Relaxed structures from a DFT study of an O dangling bond (backed by one Si) near the interface of amorphous SiO2 on monolayer MoS2

They can include metastable forms and reference structures, such as a clean host or a free molecule. Learned potentials proposed many of the starting structures, and made any amorphous part.

A periodic cell (H7Mo16O86S32Si41, charge +1), relaxed in r2SCAN+rVV10:
182
Lattice="12.6898 0 0 0 10.9897 0 0 0 22.2049" pbc="T T T"
S 11.14 4.895 1.748
S 0.05 2.133 1.773
S 3.22 2.145 1.839
S 6.345 2.148 1.829
S 9.533 2.137 1.761
S 1.641 4.895 1.795
S 4.787 4.898 1.836
S 7.939 4.896 1.788
S 0.05 7.643 1.784
S 3.214 7.639 1.828
S 6.363 7.645 1.829
S 9.542 7.643 1.778
S 1.632 10.385 1.817
S 7.943 10.376 1.802
S 11.14 10.377 1.771
S 4.79 10.391 1.907
Mo 7.956 1.23 3.343
Mo 11.132 1.227 3.318
Mo 0.033 3.976 3.317
Mo 9.551 3.98 3.31
Mo 11.137 6.724 3.316
Mo 0.027 9.474 3.348
Mo 9.556 9.473 3.337
Mo 1.619 1.228 3.368
Mo 4.785 1.265 3.439
Mo 3.198 3.979 3.387
Mo 6.382 3.98 3.382
Mo 1.619 6.717 3.363
Mo 4.791 6.724 3.398
Mo 7.968 6.721 3.352
Mo 3.17 9.447 3.411
Mo 6.412 9.448 3.419
S 0.01 2.152 4.874
S 9.547 2.159 4.859
S 1.585 4.886 4.915
S 4.793 4.889 4.949
S 7.998 4.891 4.906
S 11.138 4.894 4.856
S 0.011 7.633 4.899
S 9.568 7.635 4.88
S 1.576 10.392 4.938
S 4.78 10.358 4.896
S 8.016 10.404 4.915
S 11.13 10.399 4.891
S 3.167 2.166 4.964
S 6.415 2.162 4.952
S 3.182 7.608 4.954
S 6.406 7.606 4.955
O 4.598 10.222 6.471
O 11.003 1.591 7.314
H 11.696 7.074 7.506
H 10.246 1.061 7.578
O 9.216 9.165 7.585
H 9.818 8.4 7.662
O 10.549 4.235 7.792
O 10.791 6.922 7.799
O 6.843 10.129 7.889
O 0.312 3.157 7.954
Si 5.28 10.452 8.001
Si 11.393 2.91 8.165
O 4.933 0.969 8.419
Si 10.514 5.585 8.704
Si 8.03 9.311 8.66
O 2.802 2.487 8.767
O 4.593 9.413 9.01
Si 1.267 2.684 9.197
O 7.502 7.902 9.237
O 5.259 3.37 9.347
O 9.018 5.75 9.268
Si 4.268 2.11 9.362
O 6.31 5.651 9.508
O 0.66 1.246 9.71
O 11.145 2.616 9.752
O 11.713 5.443 9.772
Si 7.67 6.433 9.868
O 8.466 10.188 9.926
O 3.732 5.287 10.21
O 10.933 0.065 10.27
Si 5.236 4.708 10.255
Si 11.895 1.352 10.449
O 1.06 3.774 10.389
O 1.369 6.359 10.442
Si 4.213 9.221 10.582
Si 0.301 5.171 10.722
O 3.545 7.795 10.736
Si 9.434 0.005 10.9
O 4.164 1.71 10.921
O 8.825 1.51 11.029
Si 2.875 6.38 11.029
O 3.138 10.348 11.014
O 7.768 6.345 11.481
O 5.516 9.354 11.559
O 5.55 4.526 11.839
Si 3.469 0.659 11.934
O 12.182 1.645 12.01
O 10.231 6.199 12.014
O 8.809 3.905 12.124
Si 8.317 2.373 12.307
O 12.571 5.246 12.294
O 6.695 2.323 12.383
Si 8.816 5.513 12.388
O 9.49 10.321 12.373
O 2.123 1.322 12.51
O 0.5 10.251 12.468
O 2.836 6.084 12.626
O 12.173 7.84 12.749
Si 0.62 0.839 12.844
Si 11.558 6.358 12.924
Si 5.759 3.468 13.041
O 4.496 0.186 13.098
Si 5.619 9.996 13.068
Si 0.415 8.957 13.431
O 7.086 10.564 13.369
O 8.844 1.545 13.619
O 1.913 8.351 13.622
Si 8.642 10.91 13.638
O 4.366 2.92 13.669
O 8.565 5.746 13.954
Si 2.448 6.862 13.994
O 5.305 8.899 14.201
O 6.561 4.093 14.313
O 0.321 1.06 14.403
O 11.099 6.19 14.47
O 1.244 6.154 14.843
O 3.772 6.938 14.927
O 12.508 9.483 14.857
O 9.189 10.243 14.983
Si 9.599 6.211 15.101
Si 3.761 3.012 15.179
O 2.54 4.038 15.187
O 9.013 7.649 15.542
Si 4.64 8.183 15.483
Si 0.028 10.938 15.544
O 3.22 1.575 15.678
Si 6.474 3.822 15.913
Si 1.485 4.985 15.946
Si 9.023 9.142 16.146
O 4.901 3.552 16.212
O 7.322 2.489 16.323
O 9.629 5.178 16.341
O 3.668 9.219 16.274
O 11.463 0.474 16.368
O 0.204 4.087 16.415
O 1.313 10.898 16.518
O 5.768 7.705 16.562
O 7.074 5.038 16.818
O 7.628 9.491 16.923
Si 2.374 1.049 16.951
O 10.305 9.144 17.116
O 2.098 5.636 17.306
O 9.308 1.204 17.537
Si 8.553 5.01 17.543
O 1.607 2.259 17.695
Si 6.459 8.658 17.701
Si 10.883 1.001 17.773
Si 8.054 2.184 17.753
Si 0.298 3.231 17.815
Si 3.669 9.692 17.831
O 3.381 0.295 17.967
O 11.665 2.373 18.156
O 8.657 3.591 18.305
O 5.22 9.518 18.336
H 6.407 0.902 18.618
O 8.891 6.157 18.606
O 12.446 8.656 18.619
O 2.507 8.893 18.623
Si 10.934 9.246 18.599
O 7.009 1.616 18.846
Si 1.802 5.418 18.902
O 11.066 10.846 18.925
O 0.626 4.283 19.003
O 7.194 7.998 18.972
H 3.66 4.253 19.327
Si 1.168 8.369 19.396
O 1.293 6.776 19.591
Si 8.606 7.431 19.554
O 9.873 8.458 19.554
O 3.15 4.983 19.685
O 1.109 9.011 20.888
H 1.074 9.967 20.97
O 8.411 7.024 21.107
H 7.65 6.477 21.315

A periodic cell (H7Mo16O86S32Si41, net moment 1 μB), relaxed in r2SCAN+rVV10:
182
Lattice="12.6898 0 0 0 10.9897 0 0 0 22.2049" pbc="T T T"
S 0.058 2.385 1.631
S 9.559 2.386 1.625
S 1.648 5.143 1.642
S 7.963 5.139 1.648
S 11.154 5.143 1.618
S 0.056 7.887 1.648
S 9.565 7.894 1.64
S 11.158 10.625 1.634
S 3.23 2.391 1.665
S 6.377 2.393 1.661
S 4.807 5.143 1.665
S 3.228 7.895 1.669
S 6.386 7.894 1.664
S 1.652 10.63 1.668
S 4.808 10.633 1.687
S 7.969 10.627 1.652
Mo 1.636 1.478 3.21
Mo 4.807 1.483 3.236
Mo 7.978 1.477 3.196
Mo 11.152 1.474 3.182
Mo 0.05 4.224 3.179
Mo 3.22 4.226 3.216
Mo 6.394 4.224 3.219
Mo 9.568 4.225 3.178
Mo 1.636 6.966 3.209
Mo 4.81 6.971 3.226
Mo 7.984 6.972 3.201
Mo 11.152 6.971 3.185
Mo 0.05 9.718 3.204
Mo 3.225 9.714 3.247
Mo 6.401 9.713 3.237
Mo 9.571 9.719 3.197
S 0.036 2.398 4.736
S 9.565 2.402 4.728
S 11.155 5.139 4.728
S 9.575 7.884 4.745
S 11.152 10.637 4.746
S 3.206 2.402 4.782
S 6.412 2.397 4.778
S 1.619 5.133 4.761
S 4.807 5.137 4.779
S 7.998 5.138 4.758
S 0.039 7.881 4.76
S 3.211 7.869 4.782
S 6.41 7.872 4.782
S 1.62 10.64 4.779
S 4.813 10.619 4.782
S 8.006 10.645 4.766
O 4.399 9.956 6.725
O 11.029 1.501 7.219
H 11.592 6.928 7.345
H 10.27 0.952 7.432
O 9.264 9.226 7.641
O 10.616 4.136 7.736
H 9.836 8.441 7.665
O 10.745 6.825 7.793
O 6.82 10.037 7.931
O 0.346 3.011 7.966
Si 11.418 2.784 8.114
Si 5.22 10.281 8.077
O 4.962 0.806 8.619
Si 10.523 5.464 8.674
Si 8.021 9.252 8.672
O 2.811 2.341 8.855
Si 1.268 2.541 9.23
O 7.596 7.768 9.159
O 4.713 9.247 9.22
O 9.028 5.565 9.265
O 5.237 3.278 9.408
Si 4.282 1.985 9.461
O 6.313 5.556 9.507
O 0.633 1.111 9.742
O 11.116 2.471 9.694
O 11.708 5.328 9.766
Si 7.697 6.317 9.825
O 8.407 10.051 10.021
Si 5.238 4.635 10.28
O 3.747 5.249 10.261
O 10.888 10.933 10.321
Si 11.855 1.233 10.447
O 1.034 3.645 10.412
O 1.361 6.238 10.476
Si 0.286 5.05 10.726
Si 4.221 9.126 10.738
O 3.461 7.744 10.915
Si 9.389 10.882 10.954
O 8.806 1.412 11.08
O 4.157 1.688 11.052
Si 2.851 6.292 11.099
O 3.168 10.3 11.111
O 7.782 6.263 11.445
O 5.481 9.215 11.776
O 5.562 4.468 11.87
Si 3.465 0.611 12.033
O 12.146 1.554 12.008
O 10.234 6.133 12.009
O 8.819 3.827 12.149
Si 8.318 2.298 12.346
O 12.549 5.136 12.303
O 6.696 2.259 12.439
Si 8.817 5.444 12.371
O 9.454 10.241 12.448
O 0.488 10.168 12.502
O 2.093 1.251 12.584
O 2.785 5.96 12.695
O 12.195 7.744 12.773
Si 0.581 0.764 12.862
Si 11.558 6.268 12.924
Si 5.753 3.41 13.072
O 4.469 0.136 13.223
Si 5.594 9.948 13.227
Si 0.413 8.875 13.465
O 7.061 10.54 13.481
O 8.851 1.489 13.67
O 4.356 2.875 13.711
O 1.912 8.277 13.678
Si 8.627 10.856 13.712
O 8.547 5.708 13.932
Si 2.439 6.783 14.047
O 6.55 4.039 14.349
O 0.246 0.986 14.418
O 5.323 8.902 14.42
O 11.088 6.102 14.468
O 1.239 6.101 14.923
O 12.489 9.403 14.886
O 3.784 6.863 14.956
Si 9.584 6.144 15.086
O 9.163 10.193 15.067
Si 3.75 2.952 15.22
O 2.521 3.97 15.241
O 9.019 7.584 15.548
Si 4.609 8.091 15.607
Si -0.001 10.864 15.567
O 3.218 1.513 15.72
Si 6.457 3.769 15.945
Si 1.48 4.922 16.012
Si 9.006 9.057 16.198
O 4.888 3.495 16.252
O 9.598 5.095 16.315
O 11.448 0.389 16.421
O 7.311 2.443 16.368
O 3.589 9.07 16.404
O 0.192 4.032 16.479
O 1.302 10.835 16.519
O 5.716 7.593 16.701
O 7.052 4.993 16.84
Si 2.36 0.977 16.98
O 7.61 9.363 16.993
O 10.283 9.055 17.175
O 2.104 5.556 17.375
Si 8.541 4.973 17.536
O 9.296 1.169 17.575
O 1.593 2.185 17.727
Si 10.867 0.936 17.818
Si 8.05 2.156 17.797
Si 6.434 8.569 17.802
Si 0.291 3.161 17.868
Si 3.642 9.617 17.933
O 3.356 0.223 18.005
O 11.655 2.305 18.196
O 8.652 3.572 18.332
O 5.206 9.467 18.411
O 8.891 6.163 18.543
H 6.436 0.86 18.702
O 12.413 8.586 18.679
Si 10.906 9.186 18.66
O 2.507 8.842 18.782
O 7.012 1.602 18.903
Si 1.788 5.352 18.97
O 11.024 10.785 18.97
O 0.625 4.203 19.063
O 7.161 7.934 19.093
H 3.593 4.144 19.511
Si 1.122 8.319 19.476
O 1.266 6.717 19.633
Si 8.6 7.354 19.596
O 9.84 8.412 19.619
O 3.126 4.938 19.78
O 0.923 9.066 20.895
O 8.483 6.835 21.116
H 7.794 6.206 21.345
H 1.676 9.184 21.48

A periodic cell (H7Mo16O86S32Si41, charge +1), relaxed in r2SCAN+rVV10:
182
Lattice="12.6898 0 0 0 10.9897 0 0 0 22.2049" pbc="T T T"
S 0.484 1.419 1.776
S 3.655 1.431 1.844
S 6.779 1.434 1.836
S 9.967 1.423 1.765
S 2.075 4.181 1.8
S 5.222 4.184 1.841
S 8.372 4.183 1.793
S 11.575 4.181 1.751
S 0.484 6.929 1.788
S 3.648 6.926 1.836
S 6.797 6.933 1.835
S 9.975 6.93 1.78
S 2.067 9.669 1.823
S 8.377 9.662 1.807
S 11.574 9.663 1.774
S 5.225 9.678 1.915
Mo 8.391 0.516 3.348
Mo 11.566 0.513 3.321
Mo 0.467 3.262 3.321
Mo 9.985 3.267 3.313
Mo 11.571 6.01 3.319
Mo 9.991 8.76 3.341
Mo 2.053 0.515 3.371
Mo 5.219 0.551 3.446
Mo 3.632 3.265 3.393
Mo 6.816 3.266 3.387
Mo 2.052 6.002 3.369
Mo 5.226 6.01 3.403
Mo 8.402 6.007 3.357
Mo 3.605 8.733 3.42
Mo 6.846 8.734 3.425
Mo 0.46 8.76 3.352
S 0.443 1.438 4.878
S 9.983 1.446 4.862
S 2.018 4.171 4.92
S 8.433 4.177 4.911
S 11.572 4.181 4.859
S 0.443 6.919 4.904
S 10.002 6.922 4.883
S 5.214 9.643 4.904
S 2.009 9.679 4.943
S 8.451 9.69 4.921
S 11.564 9.685 4.895
S 6.85 1.449 4.959
S 3.599 1.452 4.969
S 5.227 4.175 4.955
S 3.616 6.893 4.96
S 6.841 6.891 4.961
O 5.03 9.499 6.478
O 11.422 0.847 7.309
H 12.114 6.334 7.513
H 10.692 0.29 7.595
O 9.656 8.464 7.602
H 10.248 7.691 7.669
O 10.961 3.492 7.78
O 11.205 6.182 7.794
O 7.274 9.413 7.897
O 0.725 2.422 7.952
Si 5.71 9.729 8.01
Si 11.806 2.168 8.159
O 5.353 0.243 8.43
Si 10.924 4.842 8.694
Si 8.456 8.588 8.668
O 3.212 1.749 8.765
O 5.027 8.684 9.016
Si 1.677 1.948 9.196
O 7.93 7.167 9.214
O 5.662 2.652 9.334
O 9.426 5.004 9.253
Si 4.679 1.386 9.363
O 6.717 4.931 9.493
O 1.068 0.51 9.709
O 11.552 1.877 9.744
O 12.119 4.696 9.766
Si 8.084 5.7 9.852
O 8.876 9.444 9.954
Si 5.642 3.991 10.242
O 4.141 4.576 10.195
O 11.342 10.319 10.275
Si 12.304 0.618 10.448
O 1.47 3.038 10.389
O 1.77 5.625 10.433
Si 4.621 8.498 10.583
Si 0.707 4.433 10.718
O 3.926 7.084 10.722
O 4.577 1.002 10.926
Si 9.847 10.262 10.915
O 9.238 0.778 11.035
Si 3.276 5.661 11.017
O 3.557 9.64 11.002
O 8.181 5.615 11.465
O 5.915 8.609 11.575
O 5.954 3.806 11.824
Si 3.882 10.933 11.934
O 12.591 0.919 12.007
O 10.644 5.478 12.004
O 9.226 3.179 12.119
Si 8.728 1.649 12.308
O 0.288 4.514 12.29
O 7.106 1.606 12.376
Si 9.229 4.788 12.377
O 9.912 9.6 12.392
O 2.533 0.599 12.509
O 0.911 9.527 12.462
O 3.246 5.364 12.614
O 12.592 7.111 12.74
Si 1.03 0.114 12.842
Si 11.97 5.633 12.917
Si 6.164 2.75 13.028
Si 6.026 9.27 13.076
O 4.906 10.452 13.096
Si 0.828 8.232 13.425
O 7.497 9.84 13.358
O 9.247 0.825 13.625
O 2.329 7.633 13.614
Si 9.049 10.19 13.647
O 4.773 2.195 13.655
O 8.974 5.026 13.941
Si 2.861 6.142 13.984
O 5.719 8.191 14.228
O 6.96 3.385 14.299
O 0.727 0.333 14.4
O 11.507 5.468 14.462
O 1.653 5.436 14.828
O 4.186 6.215 14.916
O 0.229 8.755 14.85
O 9.582 9.527 14.999
Si 10.005 5.491 15.091
Si 4.161 2.291 15.163
O 2.933 3.308 15.156
O 9.42 6.93 15.529
Si 5.043 7.458 15.494
Si 0.437 10.209 15.541
O 3.63 0.853 15.667
Si 6.868 3.115 15.899
Si 1.889 4.26 15.926
O 5.294 2.848 16.195
Si 9.426 8.414 16.153
O 7.712 1.78 16.311
O 10.029 4.457 16.329
O 4.06 8.482 16.287
O 0.604 3.37 16.398
O 11.871 10.728 16.367
O 1.726 10.171 16.509
O 6.164 6.977 16.579
O 7.472 4.331 16.802
Si 2.781 0.329 16.94
O 8.034 8.753 16.938
O 10.707 8.408 17.124
O 2.515 4.904 17.283
O 9.71 0.505 17.499
Si 8.95 4.298 17.529
O 2.009 1.542 17.672
Si 8.452 1.473 17.735
Si 6.858 7.93 17.716
Si 11.28 0.286 17.76
Si 0.7 2.513 17.797
Si 4.072 8.976 17.838
O 3.791 10.57 17.957
O 12.066 1.657 18.135
O 9.046 2.881 18.296
O 5.624 8.804 18.341
H 6.817 0.177 18.598
O 9.29 5.452 18.585
O 0.139 7.944 18.648
Si 11.32 8.538 18.614
O 2.925 8.18 18.656
O 7.417 0.891 18.83
Si 2.207 4.701 18.878
O 11.432 10.139 18.921
O 1.032 3.566 18.983
O 7.58 7.272 18.996
H 4.053 3.53 19.335
Si 1.561 7.666 19.394
O 1.697 6.065 19.553
Si 9.002 6.707 19.557
O 10.254 7.751 19.566
O 3.551 4.274 19.675
O 1.425 8.396 20.838
O 8.825 6.268 21.105
H 8.101 5.668 21.3
H 2.229 8.577 21.33

A periodic cell (H7Mo16O86S32Si41, charge -1), relaxed in r2SCAN+rVV10:
182
Lattice="12.6898 0 0 0 10.9897 0 0 0 22.2049" pbc="T T T"
S 0.976 1.791 1.511
S 4.143 1.791 1.517
S 7.31 1.798 1.51
S 10.492 1.795 1.499
S 2.563 4.54 1.526
S 5.732 4.541 1.531
S 8.894 4.532 1.534
S 12.082 4.539 1.514
S 0.982 7.271 1.538
S 4.145 7.282 1.53
S 7.307 7.284 1.532
S 10.489 7.282 1.517
S 2.566 10.024 1.516
S 5.73 10.028 1.506
S 8.905 10.027 1.503
S 12.081 10.027 1.506
Mo 2.558 0.868 3.069
Mo 5.734 0.866 3.063
Mo 8.901 0.876 3.05
Mo 12.076 0.872 3.06
Mo 0.976 3.619 3.075
Mo 4.145 3.618 3.08
Mo 7.315 3.619 3.087
Mo 10.491 3.625 3.065
Mo 2.567 6.365 3.092
Mo 5.728 6.371 3.091
Mo 8.903 6.37 3.078
Mo 12.076 6.367 3.073
Mo 0.976 9.117 3.072
Mo 4.155 9.118 3.083
Mo 7.317 9.125 3.067
Mo 10.494 9.118 3.065
S 0.969 1.78 4.623
S 4.146 1.776 4.631
S 7.319 1.776 4.627
S 10.48 1.796 4.594
S 2.56 4.528 4.642
S 5.728 4.534 4.644
S 8.908 4.537 4.638
S 12.077 4.535 4.629
S 0.971 7.288 4.639
S 7.318 7.296 4.64
S 10.493 7.291 4.623
S 2.564 10.03 4.634
S 5.738 10.034 4.629
S 8.906 10.044 4.62
S 12.079 10.034 4.621
S 4.148 7.299 4.651
O 4.423 9.397 6.842
H 10.426 0.362 7.235
H 11.749 6.088 7.23
O 11.314 0.727 7.258
O 9.346 8.335 7.512
H 9.962 7.59 7.597
O 10.893 3.373 7.774
O 10.984 6.047 7.813
O 6.92 9.167 7.91
O 0.619 2.215 8.018
Si 11.688 2.015 8.148
Si 5.303 9.468 8.109
Si 8.163 8.451 8.608
Si 10.787 4.7 8.713
O 3.077 1.528 8.948
O 5.256 10.932 8.908
O 7.829 6.993 9.248
Si 1.533 1.75 9.29
O 9.303 4.801 9.337
O 4.91 8.371 9.289
O 5.469 2.493 9.508
Si 4.539 1.176 9.591
O 6.593 4.74 9.575
O 11.369 1.715 9.733
O 0.874 0.337 9.817
O 11.981 4.582 9.804
Si 7.956 5.541 9.885
O 8.653 9.336 9.878
Si 5.495 3.857 10.358
O 4.029 4.529 10.351
O 11.113 10.174 10.361
Si 12.085 0.467 10.491
O 1.296 2.882 10.452
O 1.635 5.482 10.551
Si 0.556 4.29 10.764
Si 4.472 8.366 10.806
Si 9.577 10.114 10.898
O 9.001 0.645 11.07
O 4.366 0.988 11.205
Si 3.114 5.537 11.207
O 3.717 7.002 11.156
O 3.427 9.559 11.177
O 8.034 5.487 11.51
O 5.762 8.52 11.812
O 5.813 3.694 11.956
O 12.366 0.775 12.061
O 10.485 5.338 12.069
Si 3.697 10.841 12.126
O 9.058 3.039 12.185
O 0.12 4.362 12.343
Si 8.554 1.51 12.363
Si 9.063 4.653 12.42
O 9.572 9.423 12.377
O 6.937 1.473 12.517
O 0.706 9.385 12.575
O 2.312 0.466 12.678
O 2.998 5.15 12.795
O 12.418 6.963 12.864
Si 0.797 10.975 12.918
Si 11.809 5.472 12.978
Si 5.993 2.626 13.146
Si 5.829 9.19 13.284
O 4.685 10.348 13.328
Si 0.64 8.098 13.545
O 7.277 9.795 13.616
O 9.132 0.682 13.659
Si 8.864 10.057 13.698
O 4.596 2.109 13.806
O 2.133 7.49 13.768
O 8.8 4.899 13.988
Si 2.662 5.996 14.131
O 6.798 3.247 14.427
O 5.562 8.073 14.415
O 0.457 0.22 14.473
O 11.344 5.273 14.523
O 1.466 5.326 15.025
O 4.003 6.08 15.047
O 0.033 8.64 14.967
O 9.476 9.367 15.014
Si 9.842 5.328 15.138
Si 3.996 2.186 15.313
O 2.784 3.222 15.36
O 9.295 6.776 15.602
Si 4.857 7.318 15.636
Si 0.222 10.111 15.63
O 3.438 0.756 15.809
Si 6.712 2.978 16.02
Si 1.724 4.161 16.121
Si 9.283 8.277 16.184
O 5.148 2.699 16.345
O 7.576 1.657 16.444
O 9.847 4.284 16.372
O 3.871 8.349 16.414
O 11.671 10.653 16.47
O 0.442 3.259 16.581
O 1.516 10.09 16.598
O 5.971 6.831 16.73
O 7.304 4.208 16.91
O 7.873 8.612 16.947
Si 2.585 0.215 17.069
O 10.544 8.313 17.176
O 2.331 4.806 17.487
Si 8.795 4.184 17.599
O 9.538 0.379 17.691
O 1.835 1.418 17.844
Si 6.715 7.828 17.793
Si 11.118 0.17 17.892
Si 8.294 1.375 17.885
Si 0.533 2.397 17.974
Si 3.921 8.854 17.955
O 3.587 10.436 18.078
O 11.894 1.541 18.289
O 8.9 2.791 18.411
O 5.495 8.733 18.413
O 9.156 5.381 18.591
O 0.021 7.8 18.599
Si 11.205 8.406 18.647
H 6.673 0.082 18.791
O 2.81 8.015 18.776
O 7.239 0.834 18.981
O 11.327 9.994 19.006
Si 2.016 4.603 19.083
O 7.469 7.213 19.075
O 0.856 3.447 19.167
Si 1.392 7.576 19.463
Si 8.888 6.608 19.606
O 10.163 7.617 19.612
O 1.507 5.983 19.731
H 3.726 3.315 19.755
O 3.346 4.184 19.899
O 1.14 8.454 20.79
O 8.751 6.142 21.134
H 7.979 5.646 21.418
H 1.81 8.535 21.474

A periodic cell (H7Mo16O86S32Si41, net moment 1 μB), relaxed in r2SCAN+rVV10:
182
Lattice="12.6898 0 0 0 10.9897 0 0 0 22.2049" pbc="T T T"
S 0.482 1.661 1.632
S 9.982 1.663 1.627
S 2.072 4.419 1.643
S 8.387 4.415 1.649
S 11.578 4.42 1.619
S 0.48 7.163 1.648
S 9.989 7.171 1.641
S 11.582 9.902 1.635
S 3.654 1.667 1.665
S 6.801 1.669 1.662
S 5.231 4.42 1.666
S 3.652 7.172 1.67
S 6.81 7.171 1.665
S 2.076 9.907 1.668
S 5.232 9.91 1.688
S 8.393 9.904 1.653
Mo 2.06 0.754 3.211
Mo 5.231 0.759 3.237
Mo 8.402 0.754 3.197
Mo 11.575 0.751 3.183
Mo 0.474 3.5 3.18
Mo 3.644 3.503 3.217
Mo 6.817 3.501 3.22
Mo 9.992 3.502 3.179
Mo 2.06 6.243 3.21
Mo 5.234 6.247 3.227
Mo 8.408 6.248 3.202
Mo 11.576 6.248 3.186
Mo 0.474 8.995 3.205
Mo 3.649 8.991 3.248
Mo 6.824 8.99 3.238
Mo 9.995 8.996 3.198
S 0.46 1.675 4.737
S 9.989 1.678 4.729
S 11.579 4.416 4.729
S 9.999 7.161 4.746
S 11.575 9.914 4.747
S 3.629 1.679 4.782
S 6.835 1.674 4.779
S 2.043 4.41 4.761
S 5.231 4.414 4.78
S 8.422 4.415 4.758
S 3.635 7.146 4.782
S 6.834 7.149 4.783
S 0.463 7.158 4.761
S 2.044 9.917 4.779
S 5.237 9.896 4.783
S 8.429 9.922 4.768
O 4.813 9.234 6.723
O 11.448 0.78 7.224
H 10.682 0.236 7.43
H 12.012 6.207 7.352
O 9.672 8.491 7.638
O 11.032 3.414 7.743
H 10.248 7.709 7.668
O 11.164 6.103 7.798
O 7.232 9.31 7.934
O 0.763 2.289 7.971
Si 11.835 2.063 8.12
Si 5.633 9.555 8.077
O 5.376 0.079 8.621
Si 10.941 4.744 8.68
Si 8.434 8.524 8.673
O 3.228 1.618 8.858
Si 1.686 1.819 9.235
O 8.005 7.044 9.168
O 5.12 8.519 9.218
O 9.447 4.846 9.272
O 5.656 2.549 9.415
Si 4.697 1.258 9.465
O 6.731 4.826 9.513
O 1.052 0.39 9.746
O 11.534 1.75 9.7
O 12.128 4.608 9.771
Si 8.112 5.592 9.833
O 8.828 9.326 10.018
Si 5.656 3.906 10.287
O 4.164 4.519 10.267
O 11.307 10.21 10.324
O 1.453 2.923 10.416
Si 12.273 0.51 10.451
O 1.781 5.516 10.483
Si 0.706 4.329 10.731
Si 4.64 8.399 10.74
O 3.892 7.013 10.928
Si 9.806 10.157 10.954
O 9.22 0.686 11.081
O 4.571 0.958 11.055
Si 3.272 5.564 11.107
O 3.583 9.569 11.117
O 8.198 5.538 11.453
O 5.907 8.5 11.769
O 5.979 3.74 11.877
O 12.564 0.829 12.014
O 10.65 5.404 12.015
Si 3.881 10.87 12.038
O 9.232 3.101 12.151
Si 8.733 1.571 12.348
O 0.278 4.412 12.307
O 7.112 1.53 12.444
Si 9.232 4.717 12.377
O 9.869 9.515 12.447
O 0.903 9.441 12.507
O 2.51 0.522 12.589
O 3.202 5.23 12.702
O 12.607 7.019 12.778
Si 0.998 0.036 12.867
Si 11.974 5.542 12.929
Si 6.17 2.682 13.078
Si 6.014 9.221 13.226
O 4.887 10.397 13.227
Si 0.828 8.148 13.469
O 7.48 9.813 13.49
O 9.27 0.763 13.671
O 4.772 2.147 13.717
O 2.327 7.546 13.681
Si 9.046 10.13 13.714
O 8.964 4.977 13.939
Si 2.854 6.054 14.052
O 0.662 0.258 14.423
O 6.967 3.31 14.355
O 5.74 8.165 14.409
O 11.505 5.374 14.473
O 1.654 5.372 14.929
O 0.217 8.675 14.892
O 4.197 6.135 14.963
Si 10.001 5.416 15.092
O 9.586 9.466 15.067
Si 4.167 2.225 15.226
O 2.938 3.243 15.247
O 9.436 6.858 15.55
Si 5.028 7.364 15.604
Si 0.417 10.136 15.572
O 3.635 0.786 15.727
Si 6.874 3.04 15.951
Si 1.896 4.193 16.018
Si 9.425 8.331 16.199
O 5.305 2.768 16.258
O 10.016 4.37 16.323
O 7.727 1.712 16.373
O 4.014 8.352 16.4
O 11.866 10.651 16.426
O 0.608 3.303 16.485
O 1.72 10.107 16.525
O 6.136 6.868 16.698
O 7.47 4.263 16.848
Si 2.777 0.249 16.986
O 8.028 8.64 16.991
O 10.701 8.327 17.178
O 2.52 4.828 17.381
Si 8.96 4.242 17.543
O 9.713 0.437 17.578
O 2.009 1.456 17.734
Si 11.284 0.208 17.823
Si 8.467 1.425 17.801
Si 6.854 7.843 17.8
Si 0.707 2.432 17.874
Si 4.062 8.889 17.932
O 3.773 10.484 18.012
O 12.071 1.577 18.203
O 9.071 2.839 18.336
O 5.626 8.739 18.411
O 9.309 5.428 18.557
H 6.852 0.131 18.707
O 0.143 7.858 18.679
Si 11.325 8.457 18.663
O 2.927 8.107 18.775
O 7.43 0.871 18.909
Si 2.205 4.624 18.976
O 11.442 10.056 18.975
O 1.041 3.475 19.069
O 7.582 7.207 19.089
H 4.008 3.414 19.517
Si 1.543 7.591 19.474
O 1.683 5.99 19.639
Si 9.019 6.627 19.6
O 10.261 7.681 19.622
O 3.542 4.21 19.786
O 1.347 8.345 20.891
O 8.896 6.116 21.122
H 8.215 5.479 21.351
H 2.1 8.457 21.478
